Relaxed structures: P-6m2 WC(10-10) on P63mc MoN(10-10)

4 cells of WC(10-10) on 1 of MoN(10-10), with [0001] along [0001]; the film is strained by −0.5% and −1.3% in the plane and +0.6% along its normal. The learned potential PET-MAD placed the film on the substrate, for up to three pairs of terminations. DFT then relaxed up to 6 Å on each side of the interface, with the rest of the substrate held and the rest of the film rigid, and the same atoms of each slab alone.

The interface (20 C, 24 Mo, 24 N and 20 W atoms), relaxed in r2SCAN+rVV10:
88
Lattice="5.6371 0 0 0 5.7333 0 0 0 40.32" pbc="T T F"
N 4.26 2.861 7.214
N 4.222 5.728 7.203
Mo 5.546 1.385 7.955
Mo 2.896 1.468 7.967
Mo 2.896 4.26 7.967
Mo 5.545 4.346 7.954
N 1.39 2.864 8.431
N 1.437 5.729 8.436
N 4.235 1.429 9.518
N 4.244 4.292 9.517
Mo 0.046 0.001 10.249
Mo 2.782 2.87 10.215
Mo 0.021 2.856 10.331
Mo 2.799 5.723 10.252
N 1.449 1.425 11.121
N 1.438 4.301 11.122
N 4.111 2.866 11.944
N 4.286 5.732 11.931
Mo 0.01 1.549 12.726
Mo 0.01 4.184 12.726
Mo 2.828 1.318 12.86
Mo 2.828 4.416 12.86
N 1.278 0 13.621
N 1.456 2.867 13.622
N 4.275 1.435 14.449
N 4.275 4.299 14.449
Mo 2.828 0 15.142
Mo 2.793 2.867 15.276
Mo 5.612 2.867 15.276
Mo 0.01 0 15.409
N 1.474 1.436 16.11
N 1.474 4.298 16.111
N 4.107 0.001 16.923
N 4.23 2.868 16.946
Mo 0.007 1.329 17.653
Mo 0.008 4.405 17.653
Mo 2.828 1.503 17.845
Mo 2.827 4.232 17.846
N 1.393 0.001 18.519
N 1.25 2.867 18.562
N 4.369 1.433 19.486
N 4.369 4.303 19.487
Mo 2.824 0.002 20.019
Mo 2.796 2.867 20.044
Mo 5.564 2.869 20.616
Mo 5.536 0.001 20.65
N 1.536 1.422 20.857
N 1.536 4.314 20.857
C 3.642 0.002 22.099
C 3.632 2.868 22.1
C 0.617 0.002 22.543
C 0.616 2.868 22.53
W 2.103 1.434 22.991
W 2.103 4.303 22.992
W 4.907 1.437 23.127
W 4.907 4.3 23.127
C 3.502 1.436 24.734
C 3.502 4.301 24.734
C 0.71 1.436 24.782
C 0.71 4.301 24.782
W 2.107 0.002 25.587
W 4.922 0.002 25.616
W 2.107 2.869 25.588
W 4.922 2.869 25.617
C 0.696 0.002 27.277
C 3.515 0.002 27.277
C 0.696 2.869 27.277
C 3.515 2.869 27.277
W 2.105 1.435 28.125
W 4.924 1.435 28.125
W 2.105 4.302 28.125
W 4.924 4.302 28.125
C 0.691 1.435 29.805
C 3.51 1.435 29.805
C 0.691 4.301 29.805
C 3.51 4.301 29.805
W 2.104 0.002 30.667
W 4.922 0.002 30.667
W 2.104 2.868 30.667
W 4.922 2.868 30.667
C 0.692 0.001 32.372
C 3.511 0.001 32.372
C 0.692 2.868 32.372
C 3.511 2.868 32.372
W 2.103 1.434 33.118
W 4.921 1.434 33.118
W 2.103 4.301 33.118
W 4.921 4.301 33.118

The strained slab of P-6m2 WC(10-10) alone (20 C and 20 W atoms), relaxed in r2SCAN+rVV10:
40
Lattice="5.6371 0 0 0 5.7333 0 0 0 24" pbc="T T F"
C 0.74 0.012 6.654
C 3.559 0.012 6.654
C 0.74 2.878 6.654
C 3.559 2.878 6.654
W 2.15 1.445 7.269
W 4.968 1.445 7.269
W 2.15 4.312 7.269
W 4.968 4.312 7.269
C 0.74 1.445 8.987
C 3.559 1.445 8.986
C 0.74 4.311 8.987
C 3.559 4.312 8.986
W 2.149 0.012 9.819
W 4.968 0.012 9.819
W 2.149 2.878 9.819
W 4.968 2.878 9.819
C 0.74 0.012 11.502
C 3.558 0.012 11.502
C 0.74 2.878 11.502
C 3.558 2.878 11.502
W 2.149 1.445 12.351
W 4.968 1.445 12.351
W 2.149 4.312 12.351
W 4.968 4.312 12.351
C 0.735 1.445 14.031
C 3.554 1.445 14.031
C 0.735 4.311 14.031
C 3.554 4.311 14.031
W 2.148 0.012 14.893
W 4.966 0.012 14.893
W 2.148 2.878 14.893
W 4.966 2.878 14.893
C 0.736 0.011 16.598
C 3.555 0.011 16.598
C 0.736 2.877 16.598
C 3.555 2.877 16.598
W 2.147 1.444 17.343
W 4.965 1.444 17.343
W 2.147 4.311 17.343
W 4.965 4.311 17.343

The interface (20 C, 24 Mo, 24 N and 20 W atoms), relaxed in r2SCAN+rVV10:
88
Lattice="5.6371 0 0 0 5.7333 0 0 0 40.32" pbc="T T F"
N 4.214 1.425 7.205
N 4.211 4.296 7.206
Mo 5.54 2.867 7.941
Mo 2.943 5.731 7.907
Mo 2.887 2.859 7.991
Mo 5.578 5.729 7.992
N 1.404 1.426 8.421
N 1.407 4.297 8.419
N 4.276 2.859 9.522
N 4.151 5.726 9.508
Mo 0.027 1.347 10.244
Mo 0.027 4.372 10.242
Mo 2.785 1.515 10.302
Mo 2.787 4.21 10.304
N 1.301 2.862 11.114
N 1.45 5.728 11.116
N 4.258 1.433 11.932
N 4.256 4.3 11.931
Mo 2.828 2.867 12.654
Mo 2.793 0 12.787
Mo 5.612 0 12.787
Mo 0.01 2.867 12.921
N 1.456 1.432 13.614
N 1.456 4.301 13.614
N 4.275 0 14.441
N 4.097 2.867 14.442
Mo 0.01 1.549 15.203
Mo 0.01 4.184 15.203
Mo 2.828 1.318 15.337
Mo 2.828 4.416 15.337
N 1.28 0 16.099
N 1.414 2.87 16.114
N 4.265 1.429 16.937
N 4.332 4.31 16.92
Mo 2.826 2.952 17.649
Mo 2.814 5.655 17.63
Mo 0.005 2.823 17.828
Mo 0.008 0.047 17.865
N 1.554 1.439 18.543
N 1.458 4.298 18.526
N 4.109 2.867 19.48
N 4.084 5.73 19.481
Mo 0.024 1.421 20.032
Mo 0.007 4.316 20.015
Mo 2.9 1.435 20.616
Mo 2.922 4.296 20.644
N 1.283 2.875 20.861
N 1.303 5.721 20.852
C 4.833 1.429 22.093
C 4.825 4.302 22.094
C 2.212 1.433 22.528
C 2.212 4.299 22.54
W 0.726 2.867 22.989
W 0.725 5.732 22.988
W 3.558 0.001 23.122
W 3.56 2.865 23.121
C 4.965 0 24.73
C 4.965 2.866 24.73
C 2.119 0 24.778
C 2.12 2.865 24.778
W 0.723 1.433 25.584
W 3.545 1.433 25.613
W 0.723 4.299 25.583
W 3.545 4.299 25.612
C 2.134 1.433 27.273
C 4.952 1.433 27.273
C 2.134 4.299 27.273
C 4.952 4.299 27.273
W 0.725 0 28.121
W 3.543 0 28.121
W 0.725 2.866 28.121
W 3.543 2.866 28.121
C 2.129 2.866 29.802
C 4.948 2.866 29.802
C 2.129 5.732 29.802
C 4.948 5.732 29.802
W 0.723 1.433 30.664
W 3.542 1.433 30.664
W 0.723 4.299 30.664
W 3.542 4.299 30.664
C 2.13 1.432 32.368
C 4.949 1.432 32.368
C 2.13 4.298 32.368
C 4.949 4.298 32.368
W 0.723 2.865 33.114
W 3.541 2.865 33.114
W 0.723 5.732 33.114
W 3.541 5.732 33.114
